Relaxed structures from a DFT study of an adatom of Fe on free-standing monolayer 2H-WSe2

They can include metastable forms and reference structures, such as a clean host or a free molecule. Learned potentials proposed many of the starting structures, and made any amorphous part.

A slab (FeSe72W36, charge -1, net moment 1 μB), relaxed in r2SCAN+rVV10:
109
Lattice="19.7951 0 0 -9.8975 17.143 0 0 0 19" pbc="T T F"
Se 6.598 1.907 7.342
Se 9.901 1.904 7.333
Se 13.207 1.902 7.341
Se 14.854 4.749 7.343
Se 1.648 4.755 7.347
Se 4.951 4.759 7.342
Se 8.25 4.762 7.332
Se 11.551 4.761 7.333
Se -3.298 7.617 7.33
Se 0 7.61 7.339
Se 3.299 7.617 7.332
Se 6.6 7.621 7.333
Se 9.899 7.622 7.332
Se 13.198 7.618 7.332
Se -4.95 10.478 7.33
Se -1.651 10.475 7.329
Se 1.649 10.475 7.33
Se 4.947 10.477 7.33
Se 8.251 10.483 7.34
Se 11.54 10.486 7.344
Se -3.307 13.338 7.339
Se -0.001 13.333 7.33
Se 3.304 13.336 7.336
Se -4.956 16.193 7.346
Se -1.652 16.191 7.332
Se 1.65 16.187 7.329
Se 0.017 1.868 7.433
Se 3.308 1.909 7.359
Se 16.506 1.894 7.363
Se -1.644 4.746 7.352
Se -6.609 13.346 7.351
Se 6.605 13.342 7.357
Se 9.894 13.343 7.361
Se -8.283 16.226 7.447
Se 4.961 16.192 7.359
Se 8.246 16.184 7.369
W 3.345 0.038 9.038
W 16.504 0 9.038
W 14.849 2.848 9.019
W 1.704 2.877 9.039
W 4.957 2.862 9.019
W 8.254 2.86 8.999
W 11.55 2.857 8.998
W 18.127 2.857 9.033
W -3.299 5.721 9.002
W 0.002 5.712 9.013
W 3.301 5.721 9.004
W 6.605 5.717 8.999
W 9.899 5.715 8.996
W 13.199 5.714 8.998
W -4.948 8.572 8.995
W -1.651 8.574 8.996
W 1.65 8.573 8.997
W 4.947 8.574 8.995
W 8.25 8.572 8.998
W 11.549 8.571 8.998
W -6.593 11.426 9.002
W -3.298 11.426 8.996
W -0.002 11.427 8.994
W 3.296 11.427 8.997
W 6.592 11.418 9.002
W 9.89 11.433 9.018
W -4.951 14.289 9.013
W -1.648 14.285 8.996
W 1.647 14.283 8.997
W 4.941 14.281 9.014
W 8.254 14.282 9.038
W 11.534 14.259 9.033
W -3.293 17.14 9.004
W 0.001 17.139 8.995
W 3.285 17.141 9.002
W 9.805 17.112 9.101
Se 3.326 1.919 10.712
Se 6.616 1.906 10.67
Se 9.902 1.903 10.66
Se 13.19 1.901 10.671
Se 16.491 1.907 10.708
Se -1.661 4.779 10.677
Se 1.665 4.793 10.688
Se 4.959 4.775 10.671
Se 8.254 4.764 10.663
Se 11.549 4.763 10.661
Se 14.847 4.765 10.667
Se -3.3 7.627 10.664
Se -0.001 7.626 10.664
Se 3.301 7.627 10.663
Se 6.599 7.622 10.66
Se 9.9 7.619 10.661
Se 13.199 7.619 10.66
Se -4.943 10.472 10.663
Se -1.649 10.477 10.661
Se 1.646 10.477 10.66
Se 4.941 10.471 10.665
Se 8.242 10.469 10.671
Se 11.55 10.472 10.667
Se -6.589 13.314 10.679
Se -3.294 13.329 10.663
Se -0.001 13.33 10.66
Se 3.289 13.327 10.668
Se 6.583 13.308 10.676
Se 9.898 13.323 10.709
Se -4.915 16.189 10.688
Se -1.642 16.188 10.663
Se 1.64 16.185 10.666
Se 4.921 16.19 10.674
Se 0.019 2.043 10.801
Se -8.128 16.139 10.79
Se 8.096 16.097 10.861
Fe 9.864 17.129 11.671

A slab (FeSe72W36, charge -1, net moment 3 μB), relaxed in r2SCAN+rVV10:
109
Lattice="19.7951 0 0 -9.8975 17.143 0 0 0 19" pbc="T T F"
Se 0.001 1.888 7.125
Se 3.3 1.906 7.088
Se 6.597 1.907 7.094
Se 9.898 1.905 7.082
Se 13.2 1.907 7.094
Se 16.496 1.905 7.088
Se -1.647 4.751 7.106
Se 1.648 4.75 7.106
Se 4.95 4.76 7.094
Se 8.249 4.762 7.085
Se 11.548 4.762 7.085
Se 14.846 4.759 7.094
Se -3.297 7.62 7.091
Se 0.001 7.615 7.088
Se 3.298 7.619 7.091
Se 6.599 7.62 7.082
Se 9.898 7.62 7.085
Se 13.198 7.62 7.082
Se -4.947 10.478 7.091
Se -1.649 10.477 7.089
Se 1.65 10.477 7.089
Se 4.949 10.478 7.091
Se 8.251 10.478 7.094
Se 11.545 10.478 7.094
Se -6.607 13.342 7.106
Se -3.302 13.336 7.088
Se 0.001 13.334 7.089
Se 3.304 13.336 7.088
Se 6.608 13.342 7.106
Se 9.898 13.333 7.088
Se -8.262 16.2 7.126
Se -4.959 16.195 7.106
Se -1.65 16.19 7.091
Se 1.651 16.189 7.091
Se 4.961 16.195 7.106
Se 8.263 16.199 7.125
W 9.898 5.715 8.749
W 0 0 8.806
W 3.299 0.029 8.772
W 6.603 0.002 8.756
W 9.898 0.006 8.752
W 13.194 0.002 8.756
W 16.499 0.028 8.772
W 1.674 2.842 8.772
W 18.123 2.842 8.772
W 4.944 2.854 8.759
W 8.256 2.859 8.751
W 11.54 2.859 8.751
W 14.853 2.854 8.759
W -3.302 5.717 8.756
W 0.001 5.721 8.764
W 3.303 5.717 8.756
W 6.604 5.721 8.751
W 13.192 5.721 8.751
W -1.642 8.572 8.754
W 1.644 8.572 8.754
W 4.955 8.569 8.752
W 8.246 8.565 8.751
W 11.55 8.564 8.751
W 14.842 8.569 8.752
W -6.597 11.425 8.756
W -3.295 11.435 8.754
W 0.001 11.429 8.753
W 3.297 11.435 8.754
W 6.599 11.425 8.756
W 9.898 11.436 8.759
W -4.942 14.283 8.764
W -1.652 14.281 8.754
W 1.653 14.281 8.754
W 4.944 14.283 8.764
W 8.274 14.274 8.772
W 11.523 14.273 8.772
Se 6.605 1.91 10.417
Se 9.898 1.906 10.42
Se 13.191 1.91 10.417
Se -1.655 4.769 10.423
Se 1.656 4.768 10.423
Se 4.956 4.766 10.417
Se 8.251 4.764 10.415
Se 11.546 4.764 10.415
Se 14.84 4.765 10.417
Se -3.299 7.623 10.416
Se 0.001 7.624 10.426
Se 3.3 7.623 10.416
Se 6.6 7.619 10.42
Se 9.898 7.617 10.415
Se 13.197 7.619 10.42
Se -4.945 10.475 10.416
Se -1.648 10.477 10.418
Se 1.649 10.477 10.418
Se 4.947 10.475 10.416
Se 8.249 10.469 10.417
Se 11.547 10.469 10.417
Se -6.595 13.326 10.423
Se -3.295 13.332 10.426
Se 0.001 13.333 10.418
Se 3.296 13.332 10.426
Se 6.597 13.326 10.423
Se -4.94 16.193 10.423
Se -1.646 16.19 10.416
Se 1.647 16.19 10.416
Se 4.941 16.193 10.423
Se 0 1.948 10.477
Se 3.315 1.914 10.455
Se 16.482 1.914 10.455
Se 9.898 13.317 10.455
Se -8.21 16.169 10.477
Se 8.211 16.169 10.477
Fe 0 0 11.918

A slab (FeSe72W36, charge -1, net moment 5 μB), relaxed in r2SCAN+rVV10:
109
Lattice="19.7951 0 0 -9.8975 17.143 0 0 0 19" pbc="T T F"
Se 9.897 1.903 7.143
Se 8.246 4.758 7.145
Se 11.548 4.758 7.143
Se -3.3 7.619 7.141
Se 0.001 7.612 7.144
Se 3.301 7.618 7.145
Se 6.597 7.616 7.136
Se 9.897 7.618 7.139
Se 13.197 7.616 7.134
Se -4.95 10.479 7.14
Se -1.65 10.479 7.143
Se 1.652 10.479 7.144
Se 4.951 10.48 7.143
Se 8.251 10.478 7.147
Se 11.543 10.478 7.145
Se -3.307 13.342 7.148
Se 0.001 13.34 7.148
Se 3.296 1.897 7.179
Se 6.591 1.906 7.16
Se 13.203 1.905 7.158
Se 16.497 1.897 7.173
Se -1.648 4.749 7.169
Se 1.649 4.746 7.173
Se 4.948 4.753 7.155
Se 14.846 4.754 7.151
Se -6.608 13.345 7.166
Se 3.31 13.342 7.15
Se 6.61 13.347 7.169
Se 9.897 13.332 7.159
Se -4.969 16.201 7.18
Se -1.653 16.194 7.152
Se 1.655 16.194 7.152
Se 4.97 16.2 7.179
Se 0 1.875 7.254
Se -8.284 16.213 7.255
Se 8.289 16.215 7.256
W 6.603 0.003 8.824
W 9.898 0.005 8.811
W 13.193 0.003 8.822
W 4.946 2.857 8.832
W 8.255 2.854 8.811
W 11.54 2.854 8.81
W 14.848 2.858 8.828
W 0 5.723 8.825
W 3.307 5.721 8.816
W 6.599 5.72 8.807
W 9.898 5.714 8.802
W 13.196 5.72 8.804
W 16.488 5.721 8.812
W -1.645 8.571 8.804
W 1.646 8.571 8.805
W 4.955 8.571 8.803
W 8.242 8.566 8.802
W 11.553 8.566 8.801
W 14.84 8.571 8.8
W -3.301 11.434 8.805
W 0.001 11.431 8.804
W 3.302 11.435 8.807
W 6.599 11.422 8.812
W 9.898 11.425 8.818
W 13.197 11.421 8.809
W 11.522 14.247 8.843
W -4.946 14.285 8.829
W -1.655 14.286 8.811
W 1.657 14.286 8.812
W 4.948 14.286 8.831
W 8.275 14.251 8.846
W 3.309 0.027 8.868
W 16.487 0.03 8.865
W 1.69 2.861 8.859
W 18.1 2.863 8.852
W 0.003 0.01 8.972
Se 3.327 1.921 10.539
Se 6.611 1.91 10.484
Se 9.898 1.905 10.478
Se 13.185 1.911 10.482
Se 16.467 1.923 10.535
Se -1.666 4.798 10.489
Se 1.663 4.798 10.492
Se 4.959 4.774 10.481
Se 8.251 4.765 10.468
Se 11.545 4.765 10.466
Se 14.836 4.774 10.477
Se -3.304 7.631 10.466
Se -0.001 7.632 10.477
Se 3.304 7.631 10.469
Se 6.6 7.62 10.471
Se 9.898 7.618 10.462
Se 13.196 7.62 10.468
Se -4.946 10.47 10.467
Se -1.649 10.478 10.464
Se 1.65 10.478 10.466
Se 4.947 10.472 10.47
Se 8.247 10.462 10.472
Se 11.55 10.462 10.471
Se -6.587 13.306 10.486
Se -3.293 13.327 10.48
Se 0.001 13.333 10.469
Se 3.295 13.328 10.482
Se 6.59 13.31 10.489
Se 9.898 13.293 10.524
Se -4.921 16.186 10.5
Se -1.641 16.189 10.477
Se 1.643 16.19 10.477
Se 4.924 16.188 10.5
Se -0.007 2.055 10.574
Se -8.156 16.11 10.589
Se 8.163 16.122 10.593
Fe 0.004 0.01 11.866

A slab (FeSe72W36, charge -1, net moment 5 μB), relaxed in r2SCAN+rVV10:
109
Lattice="19.7951 0 0 -9.8975 17.143 0 0 0 19" pbc="T T F"
Se -0.001 1.907 6.968
Se 3.302 1.909 6.956
Se 6.599 1.906 6.955
Se 9.897 1.906 6.954
Se 13.195 1.909 6.956
Se 16.496 1.907 6.967
Se -1.649 4.76 6.961
Se 1.651 4.766 6.956
Se 4.949 4.764 6.954
Se 8.249 4.765 6.953
Se 11.547 4.765 6.954
Se 14.845 4.766 6.956
Se -3.298 7.618 6.961
Se 0 7.617 6.961
Se 3.299 7.623 6.955
Se 6.598 7.622 6.953
Se 9.898 7.621 6.953
Se 13.198 7.623 6.955
Se -4.947 10.478 6.957
Se -1.649 10.478 6.959
Se 1.649 10.479 6.957
Se 4.948 10.479 6.955
Se 8.249 10.479 6.954
Se 11.548 10.479 6.955
Se -6.6 13.338 6.962
Se -3.3 13.336 6.959
Se 0.001 13.336 6.959
Se 3.303 13.339 6.961
Se 6.598 13.334 6.956
Se 9.898 13.333 6.956
Se -8.25 16.195 6.96
Se -4.951 16.194 6.961
Se -1.649 16.193 6.957
Se 1.653 16.195 6.961
Se 4.952 16.195 6.96
Se 8.248 16.195 6.968
W 3.295 0.005 8.624
W 6.601 0.003 8.619
W 9.897 0.003 8.619
W 13.202 0.005 8.624
W 16.488 0 8.628
W -1.651 2.867 8.629
W 1.661 2.866 8.616
W 4.952 2.861 8.618
W 8.249 2.86 8.616
W 11.543 2.861 8.617
W 14.836 2.867 8.616
W -3.299 5.711 8.624
W 0 5.712 8.624
W 3.302 5.719 8.618
W 6.599 5.717 8.615
W 9.898 5.717 8.615
W 13.194 5.72 8.618
W -4.949 8.575 8.62
W -1.649 8.573 8.622
W 1.65 8.575 8.62
W 4.95 8.574 8.617
W 8.248 8.574 8.615
W 11.548 8.574 8.617
W -6.597 11.429 8.62
W -3.3 11.431 8.621
W 0.002 11.431 8.621
W 3.299 11.43 8.62
W 6.599 11.428 8.618
W 9.898 11.428 8.618
W -8.252 14.292 8.624
W -4.948 14.288 8.622
W -1.649 14.289 8.62
W 1.651 14.288 8.622
W 4.953 14.292 8.624
W 8.249 14.276 8.615
W -9.888 17.141 8.628
Se -0.001 1.905 10.301
Se 3.307 1.912 10.284
Se 6.6 1.909 10.28
Se 9.896 1.908 10.281
Se 13.191 1.912 10.283
Se 16.496 1.907 10.302
Se -1.649 4.768 10.297
Se 1.656 4.768 10.284
Se 4.952 4.765 10.279
Se 8.249 4.766 10.278
Se 11.544 4.766 10.279
Se 14.839 4.768 10.284
Se -3.301 7.621 10.283
Se 0.002 7.62 10.283
Se 3.302 7.623 10.28
Se 6.599 7.621 10.278
Se 9.897 7.621 10.278
Se 13.195 7.623 10.281
Se -4.949 10.478 10.283
Se -1.649 10.479 10.283
Se 1.65 10.479 10.283
Se 4.949 10.476 10.28
Se 8.249 10.476 10.279
Se 11.547 10.477 10.281
Se -6.599 13.335 10.282
Se -3.299 13.336 10.283
Se 0 13.336 10.283
Se 3.301 13.336 10.282
Se 6.599 13.329 10.284
Se 9.897 13.328 10.284
Se -8.244 16.191 10.297
Se -4.948 16.195 10.282
Se -1.649 16.194 10.282
Se 1.649 16.195 10.282
Se 4.946 16.191 10.297
Se 8.249 16.196 10.3
Fe 18.145 0.951 12.047

A slab (FeSe72W36, charge -1, net moment 1 μB), relaxed in HSE06:
109
Lattice="19.7233 0 0 -9.8616 17.0809 0 0 0 19" pbc="T T F"
Se 6.575 1.902 7.145
Se 9.861 1.9 7.138
Se 13.147 1.902 7.145
Se -1.642 4.734 7.15
Se 1.641 4.735 7.149
Se 4.93 4.745 7.148
Se 8.217 4.748 7.138
Se 11.505 4.748 7.138
Se 14.792 4.745 7.148
Se -3.285 7.589 7.144
Se -0.001 7.584 7.15
Se 3.284 7.589 7.145
Se 6.574 7.597 7.142
Se 9.861 7.596 7.143
Se 13.148 7.597 7.142
Se -4.928 10.439 7.142
Se -1.645 10.438 7.141
Se 1.644 10.438 7.141
Se 4.927 10.44 7.143
Se -3.292 13.288 7.146
Se 0 13.284 7.143
Se 3.291 13.288 7.146
Se -1.644 16.132 7.14
Se 1.643 16.132 7.14
Se 0 1.829 7.246
Se 3.296 1.899 7.152
Se 16.426 1.899 7.152
Se 8.222 10.448 7.152
Se 11.5 10.448 7.151
Se -6.587 13.293 7.169
Se 6.586 13.293 7.169
Se 9.861 13.298 7.17
Se -8.205 16.135 7.166
Se -4.94 16.138 7.161
Se 4.939 16.138 7.162
Se 8.204 16.135 7.166
W 3.298 0.03 8.829
W 6.583 0.002 8.806
W 9.861 0.003 8.8
W 13.139 0.002 8.806
W 16.425 0.03 8.83
W 4.938 2.85 8.813
W 14.784 2.85 8.813
W 1.7 2.866 8.825
W 8.224 2.853 8.801
W 11.499 2.853 8.801
W 18.022 2.865 8.825
W -3.283 5.695 8.809
W 0 5.687 8.817
W 3.282 5.695 8.809
W 6.578 5.699 8.802
W 9.861 5.693 8.8
W 13.144 5.699 8.802
W -4.929 8.542 8.803
W -1.644 8.544 8.804
W 1.642 8.544 8.804
W 4.928 8.542 8.803
W 8.217 8.544 8.805
W 11.505 8.544 8.805
W -6.568 11.375 8.811
W -3.285 11.388 8.805
W -0.001 11.383 8.802
W 3.284 11.388 8.805
W 6.567 11.375 8.811
W 9.861 11.391 8.821
W -8.222 14.246 8.841
W -4.926 14.234 8.818
W -1.643 14.235 8.803
W 1.642 14.235 8.803
W 4.925 14.234 8.819
W 8.221 14.247 8.841
W 9.86 16.934 8.873
Se 0 1.921 10.483
Se 3.313 1.915 10.5
Se 6.587 1.903 10.467
Se 9.861 1.9 10.462
Se 13.135 1.903 10.467
Se 16.409 1.915 10.501
Se 8.22 4.748 10.462
Se 11.503 4.748 10.462
Se -1.65 4.758 10.485
Se 1.649 4.758 10.485
Se 4.938 4.754 10.467
Se 14.784 4.754 10.467
Se -3.287 7.594 10.465
Se -0.001 7.595 10.466
Se 3.286 7.594 10.465
Se 6.573 7.595 10.463
Se 9.861 7.59 10.462
Se 13.149 7.595 10.463
Se -4.922 10.433 10.469
Se -1.643 10.439 10.466
Se 1.642 10.439 10.466
Se 4.921 10.433 10.469
Se 8.214 10.434 10.472
Se 11.508 10.434 10.472
Se -6.563 13.268 10.476
Se -3.279 13.283 10.47
Se -0.001 13.283 10.461
Se 3.278 13.283 10.47
Se 6.562 13.269 10.476
Se 9.861 13.275 10.503
Se -4.91 16.136 10.473
Se -1.637 16.132 10.464
Se 1.636 16.132 10.464
Se 4.909 16.136 10.474
Se -8.11 16.082 10.575
Se 8.108 16.081 10.577
Fe 9.861 17.04 11.862

A slab (FeSe72W36, charge -1, net moment 3 μB), relaxed in HSE06:
109
Lattice="19.7233 0 0 -9.8616 17.0809 0 0 0 19" pbc="T T F"
Se -0.001 1.884 7.042
Se 3.288 1.899 7.012
Se 6.573 1.899 7.019
Se 9.862 1.897 7.009
Se 13.15 1.899 7.019
Se 16.435 1.898 7.013
Se -1.642 4.733 7.03
Se 1.642 4.733 7.03
Se 4.932 4.742 7.019
Se 8.218 4.744 7.011
Se 11.505 4.744 7.011
Se 14.792 4.742 7.019
Se -3.286 7.591 7.017
Se 0 7.588 7.014
Se 3.286 7.591 7.017
Se 6.574 7.592 7.009
Se 9.862 7.591 7.011
Se 13.15 7.591 7.009
Se -4.93 10.439 7.017
Se -1.644 10.438 7.016
Se 1.644 10.438 7.016
Se 4.93 10.439 7.017
Se 8.22 10.438 7.019
Se 11.503 10.438 7.019
Se -6.583 13.292 7.03
Se -3.29 13.286 7.014
Se 0 13.285 7.016
Se 3.29 13.286 7.014
Se 6.584 13.292 7.03
Se 9.862 13.284 7.013
Se -8.23 16.139 7.042
Se -4.942 16.136 7.03
Se -1.645 16.13 7.017
Se 1.644 16.13 7.017
Se 4.942 16.136 7.03
Se 8.229 16.139 7.042
W -0.001 0 8.717
W 3.285 0.027 8.691
W 6.578 0.001 8.678
W 9.861 0.005 8.674
W 13.145 0.001 8.678
W 16.439 0.027 8.691
W 1.665 2.831 8.691
W 4.926 2.844 8.679
W 8.225 2.848 8.673
W 11.498 2.848 8.673
W 14.797 2.843 8.679
W 18.057 2.831 8.691
W -3.29 5.695 8.678
W 0 5.7 8.684
W 3.29 5.696 8.678
W 6.579 5.699 8.673
W 9.862 5.693 8.671
W 13.144 5.699 8.673
W -1.638 8.54 8.677
W 1.638 8.54 8.676
W 4.935 8.538 8.674
W 8.216 8.533 8.673
W 11.508 8.533 8.673
W 14.788 8.537 8.674
W -6.573 11.383 8.678
W -3.285 11.392 8.676
W 0 11.387 8.675
W 3.285 11.392 8.676
W 6.574 11.383 8.678
W 9.862 11.392 8.679
W -4.925 14.23 8.684
W -1.647 14.229 8.676
W 1.647 14.229 8.676
W 4.925 14.23 8.684
W 8.243 14.223 8.691
W 11.481 14.223 8.691
Se 6.58 1.901 10.335
Se 9.861 1.899 10.338
Se 13.143 1.902 10.335
Se -1.648 4.748 10.339
Se 1.648 4.748 10.339
Se 4.937 4.747 10.335
Se 8.22 4.746 10.333
Se 11.503 4.746 10.333
Se 14.786 4.747 10.335
Se -3.288 7.594 10.335
Se 0 7.595 10.343
Se 3.288 7.594 10.335
Se 6.575 7.591 10.338
Se 9.862 7.589 10.333
Se 13.148 7.591 10.338
Se -4.929 10.436 10.335
Se -1.643 10.438 10.336
Se 1.643 10.438 10.336
Se 4.929 10.436 10.335
Se 8.219 10.431 10.335
Se 11.505 10.431 10.335
Se -6.573 13.28 10.339
Se -3.284 13.283 10.343
Se 0 13.284 10.336
Se 3.284 13.283 10.343
Se 6.574 13.28 10.339
Se -4.926 16.134 10.339
Se -1.641 16.131 10.335
Se 1.641 16.131 10.335
Se 4.926 16.134 10.339
Se 0 1.927 10.383
Se 3.302 1.907 10.369
Se 16.421 1.906 10.369
Se 9.862 13.268 10.369
Se -8.193 16.117 10.383
Se 8.192 16.117 10.383
Fe -0.001 -0.001 11.991

A slab (FeSe72W36, charge -2, net moment 2 μB), relaxed in r2SCAN+rVV10:
109
Lattice="19.7951 0 0 -9.8975 17.143 0 0 0 19" pbc="T T F"
Se 9.898 1.903 7.246
Se 6.598 7.619 7.246
Se 13.198 7.619 7.246
Se 3.295 1.901 7.275
Se 6.589 1.906 7.264
Se 13.207 1.906 7.264
Se 16.501 1.901 7.275
Se -1.644 4.741 7.283
Se 1.645 4.74 7.283
Se 4.946 4.752 7.264
Se 8.246 4.76 7.254
Se 11.55 4.76 7.254
Se 14.85 4.752 7.264
Se -3.298 7.616 7.255
Se 0 7.607 7.255
Se 3.299 7.616 7.255
Se 9.898 7.622 7.254
Se -4.951 10.478 7.255
Se -1.651 10.474 7.256
Se 1.652 10.474 7.256
Se 4.952 10.478 7.255
Se 8.255 10.483 7.264
Se 11.541 10.483 7.264
Se -6.613 13.348 7.283
Se -3.309 13.338 7.255
Se 0 13.336 7.256
Se 3.31 13.338 7.255
Se 6.614 13.348 7.283
Se 9.898 13.338 7.275
Se -4.969 16.196 7.283
Se -1.652 16.191 7.255
Se 1.653 16.191 7.255
Se 4.97 16.196 7.283
Se 0.001 1.863 7.366
Se -8.284 16.211 7.367
Se 8.285 16.211 7.367
W 6.605 0 8.924
W 9.898 0.006 8.914
W 13.192 0 8.924
W 4.941 2.852 8.937
W 8.256 2.852 8.916
W 11.54 2.852 8.916
W 14.855 2.852 8.937
W -3.302 5.719 8.924
W 0 5.72 8.937
W 3.303 5.719 8.924
W 6.598 5.723 8.916
W 9.898 5.714 8.912
W 13.198 5.723 8.916
W -1.643 8.565 8.917
W 1.644 8.565 8.917
W 4.956 8.568 8.914
W 8.24 8.567 8.916
W 11.556 8.567 8.916
W 14.841 8.568 8.914
W -6.595 11.423 8.924
W -3.301 11.436 8.917
W 0.001 11.428 8.914
W 3.302 11.436 8.917
W 6.596 11.423 8.924
W 9.898 11.438 8.937
W -4.942 14.283 8.937
W -1.658 14.283 8.917
W 1.659 14.283 8.917
W 4.944 14.282 8.937
W 3.312 0.04 8.961
W 16.484 0.04 8.961
W 1.692 2.846 8.961
W 18.104 2.846 8.961
W 8.279 14.254 8.961
W 11.517 14.254 8.961
W 0.001 0 9.079
Se 3.321 1.916 10.649
Se 6.609 1.908 10.586
Se 9.898 1.904 10.583
Se 13.188 1.908 10.586
Se 16.475 1.916 10.648
Se -1.662 4.782 10.598
Se 1.663 4.781 10.598
Se 4.957 4.768 10.586
Se 8.25 4.762 10.573
Se 11.546 4.762 10.573
Se 14.839 4.768 10.586
Se -3.301 7.626 10.58
Se 0.001 7.626 10.591
Se 3.302 7.626 10.58
Se 6.598 7.618 10.583
Se 9.898 7.618 10.573
Se 13.198 7.618 10.583
Se -4.943 10.47 10.58
Se -1.649 10.476 10.575
Se 1.65 10.476 10.575
Se 4.944 10.47 10.58
Se 8.246 10.466 10.586
Se 11.55 10.466 10.586
Se -6.586 13.312 10.598
Se -3.292 13.329 10.591
Se 0.001 13.333 10.575
Se 3.293 13.329 10.591
Se 6.587 13.312 10.598
Se 9.898 13.308 10.649
Se -4.924 16.191 10.598
Se -1.641 16.189 10.58
Se 1.643 16.189 10.58
Se 4.925 16.191 10.598
Se 0.001 2.047 10.758
Se -8.124 16.118 10.757
Se 8.125 16.118 10.758
Fe 0.001 -0.001 11.754

A slab (FeSe72W36, charge -2, net moment 4 μB), relaxed in r2SCAN+rVV10:
109
Lattice="19.7951 0 0 -9.8975 17.143 0 0 0 19" pbc="T T F"
Se 0.004 1.888 7.14
Se 3.304 1.903 7.087
Se 6.598 1.905 7.101
Se 9.901 1.901 7.082
Se 13.204 1.905 7.1
Se 16.499 1.903 7.086
Se -1.642 4.748 7.113
Se 1.649 4.748 7.113
Se 4.952 4.755 7.101
Se 8.249 4.758 7.094
Se 11.553 4.759 7.093
Se 14.85 4.756 7.101
Se -3.295 7.617 7.098
Se 0.004 7.612 7.088
Se 3.302 7.617 7.098
Se 6.601 7.617 7.082
Se 9.901 7.619 7.094
Se 13.202 7.618 7.082
Se -4.945 10.475 7.098
Se -1.648 10.473 7.099
Se 1.655 10.473 7.099
Se 4.952 10.474 7.098
Se 8.255 10.476 7.101
Se 11.547 10.476 7.101
Se -6.603 13.34 7.113
Se -3.299 13.334 7.088
Se 0.003 13.333 7.099
Se 3.306 13.333 7.088
Se 6.61 13.34 7.112
Se 9.902 13.33 7.086
Se -8.256 16.195 7.14
Se -4.957 16.191 7.113
Se -1.647 16.188 7.098
Se 1.653 16.188 7.098
Se 4.964 16.19 7.112
Se 8.263 16.195 7.14
W 3.307 0.038 8.778
W 6.605 -0.001 8.761
W 9.901 0.011 8.755
W 13.197 -0.001 8.76
W 16.493 0.039 8.777
W 1.691 2.838 8.778
W 4.939 2.847 8.764
W 8.265 2.849 8.755
W 11.537 2.849 8.754
W 14.864 2.847 8.763
W 18.112 2.839 8.777
W -3.298 5.714 8.76
W 0.003 5.727 8.768
W 3.306 5.714 8.761
W 6.603 5.727 8.755
W 9.901 5.712 8.752
W 13.198 5.727 8.754
W -1.634 8.562 8.758
W 1.641 8.562 8.758
W 4.964 8.562 8.755
W 8.24 8.561 8.754
W 11.563 8.561 8.754
W 14.838 8.563 8.755
W -6.594 11.423 8.761
W -3.296 11.441 8.758
W 0.004 11.426 8.757
W 3.302 11.44 8.758
W 6.601 11.423 8.76
W 9.901 11.442 8.763
W -4.932 14.276 8.769
W -1.658 14.277 8.758
W 1.665 14.276 8.758
W 4.939 14.276 8.768
W 8.285 14.258 8.777
W 11.518 14.26 8.778
W -9.894 17.14 8.814
Se 6.607 1.908 10.418
Se 9.902 1.903 10.428
Se 13.195 1.908 10.417
Se -1.651 4.767 10.425
Se 1.657 4.767 10.425
Se 4.959 4.762 10.418
Se 8.252 4.76 10.412
Se 11.55 4.76 10.412
Se 14.843 4.762 10.417
Se -3.297 7.621 10.417
Se 0.004 7.622 10.434
Se 3.304 7.621 10.417
Se 6.602 7.617 10.428
Se 9.901 7.616 10.412
Se 13.2 7.617 10.428
Se -4.943 10.47 10.417
Se -1.647 10.473 10.416
Se 1.654 10.474 10.416
Se 4.95 10.47 10.417
Se 8.253 10.467 10.418
Se 11.549 10.467 10.418
Se -6.591 13.323 10.425
Se -3.291 13.329 10.435
Se 0.004 13.332 10.416
Se 3.299 13.329 10.434
Se 6.597 13.324 10.425
Se -4.937 16.188 10.426
Se -1.642 16.188 10.417
Se 1.649 16.188 10.417
Se 4.943 16.188 10.425
Se 0.003 1.949 10.473
Se 3.319 1.912 10.467
Se 16.483 1.912 10.466
Se 9.901 13.312 10.466
Se -8.203 16.164 10.474
Se 8.208 16.164 10.471
Fe -9.898 17.14 11.918
